Relaxed crystal structures

CsBaBi (F-43m), relaxed in r2SCAN+rVV10:
{"group": "F-43m", "cell": {"a": 8.649}, "sites": [["Bi", "4a", 0, 0, 0], ["Ba", "4c", 0.25, 0.25, 0.25], ["Cs", "4d", 0.75, 0.75, 0.75]]}

CsBaBi (Pnma), relaxed in r2SCAN+rVV10:
{"group": "Pnma", "cell": {"a": 9.832, "b": 5.915, "c": 10.17}, "sites": [["Cs", "4c", 0.0071, 0.25, 0.1759], ["Ba", "4c", 0.153, 0.25, 0.5852], ["Bi", "4c", 0.294, 0.25, 0.902]]}

CsBaBi (P-62m), relaxed in r2SCAN+rVV10:
{"group": "P-62m", "cell": {"a": 9.278, "c": 5.853}, "sites": [["Ba", "3f", 0.2661, 0, 0], ["Cs", "3g", 0.5716, 0, 0.5], ["Bi", "1b", 0, 0, 0.5], ["Bi", "2c", "1/3", "2/3", 0]]}

CsBa2Au2Bi (P-3m1), relaxed in r2SCAN+rVV10:
{"group": "P-3m1", "cell": {"a": 5.686, "c": 7.516}, "sites": [["Bi", "1a", 0, 0, 0], ["Cs", "1b", 0, 0, 0.5], ["Ba", "2d", "1/3", "2/3", 0.2003], ["Au", "2d", "1/3", "2/3", 0.6984]]}

CsBa3PbBi (Pmc21), relaxed in r2SCAN+rVV10:
{"group": "Pmc2_1", "cell": {"a": 5.808, "b": 10.642, "c": 8.942}, "sites": [["Ba", "2a", 0, 0.932, 0.012], ["Ba", "2a", 0, 0.3339, 0.1636], ["Bi", "2a", 0, 0.6635, 0.2617], ["Cs", "2b", 0.5, 0.5521, 0.985], ["Ba", "2b", 0.5, 0.1674, 0.8403], ["Pb", "2b", 0.5, 0.8539, 0.7357]]}

KBa3PbBi (Pmc21), relaxed in r2SCAN+rVV10:
{"group": "Pmc2_1", "cell": {"a": 5.785, "b": 10.67, "c": 8.473}, "sites": [["Ba", "2a", 0, 0.9343, 0.012], ["Ba", "2a", 0, 0.3356, 0.1791], ["Bi", "2a", 0, 0.6572, 0.2549], ["K", "2b", 0.5, 0.5559, 0.9899], ["Ba", "2b", 0.5, 0.1717, 0.8324], ["Pb", "2b", 0.5, 0.8507, 0.7514]]}

Cs2Ba3Bi4 (Pnma), relaxed in r2SCAN+rVV10:
{"group": "Pnma", "cell": {"a": 9.057, "b": 18.48, "c": 9.678}, "sites": [["Ba", "4c", 0.3526, 0.25, 0.0323], ["Cs", "8d", 0.0106, 0.0888, 0.1711], ["Ba", "8d", 0.3084, 0.8827, 0.1685], ["Bi", "4c", 0.2443, 0.25, 0.4025], ["Bi", "4c", 0.9864, 0.25, 0.8714], ["Bi", "8d", 0.1407, 0.9566, 0.467]]}

Cs2Ba3Bi4 (P21/c), relaxed in r2SCAN+rVV10:
{"group": "P2_1/c", "cell": {"a": 9.541, "b": 9.61, "c": 9.15, "beta": 105.34}, "sites": [["Ba", "2d", 0.5, 0, 0.5], ["Cs", "4e", 0.1804, 0.1723, 0.0619], ["Ba", "4e", 0.7665, 0.1659, 0.2431], ["Bi", "4e", 0.9126, 0.466, 0.1154], ["Bi", "4e", 0.5026, 0.3857, 0.3801]]}

Ba4Bi2Te (I-42d), relaxed in r2SCAN:
{"group": "I-42d", "cell": {"a": 10.641, "c": 10.61}, "sites": [["Te", "4a", 0, 0, 0], ["Bi", "8d", 0.6289, 0.25, 0.125], ["Ba", "16e", 0.928, 0.1791, 0.3077]]}

Ba5AuSb3 (P63/mcm), relaxed in r2SCAN:
{"group": "P6_3/mcm", "cell": {"a": 10.151, "c": 7.974}, "sites": [["Ba", "4d", "1/3", "2/3", 0], ["Ba", "6g", 0.2618, 0, 0.25], ["Sb", "6g", 0.6099, 0, 0.25], ["Au", "2b", 0, 0, 0]]}

Ra2Ba3AuSb3 (P63/mcm), relaxed in r2SCAN:
{"group": "P6_3/mcm", "cell": {"a": 10.225, "c": 8.156}, "sites": [["Ra", "4d", "1/3", "2/3", 0], ["Ba", "6g", 0.2602, 0, 0.25], ["Sb", "6g", 0.6116, 0, 0.25], ["Au", "2b", 0, 0, 0]]}

Ba4Au2BiSb (P4/mmm), relaxed in r2SCAN+rVV10:
{"group": "P4/mmm", "cell": {"a": 5.826, "c": 8.241}, "sites": [["Sb", "1a", 0, 0, 0], ["Bi", "1d", 0.5, 0.5, 0.5], ["Au", "1c", 0.5, 0.5, 0], ["Au", "1b", 0, 0, 0.5], ["Ba", "4i", 0, 0.5, 0.2474]]}

Ra2Ba4Au3Sb3 (P-3m1), relaxed in r2SCAN+rVV10:
{"group": "P-3m1", "cell": {"a": 5.844, "c": 14.341}, "sites": [["Sb", "1a", 0, 0, 0], ["Au", "1b", 0, 0, 0.5], ["Ra", "2c", 0, 0, 0.251], ["Ba", "2d", "1/3", "2/3", 0.0843], ["Ba", "2d", "1/3", "2/3", 0.5829], ["Sb", "2d", "1/3", "2/3", 0.3364], ["Au", "2d", "1/3", "2/3", 0.8379]]}

Ra2Ba4Au3Sb3 (Amm2), relaxed in r2SCAN+rVV10:
{"group": "Amm2", "cell": {"a": 5.033, "b": 14.147, "c": 12.549}, "sites": [["Ba", "2a", 0, 0, 0.138], ["Ba", "4d", 0, 0.3335, 0.1376], ["Sb", "2a", 0, 0, 0.4297], ["Sb", "4d", 0, 0.3368, 0.4276], ["Ba", "2b", 0.5, 0, 0.8677], ["Ra", "4e", 0.5, 0.3321, 0.8659], ["Au", "2b", 0.5, 0, 0.5943], ["Au", "4e", 0.5, 0.3344, 0.5889]]}
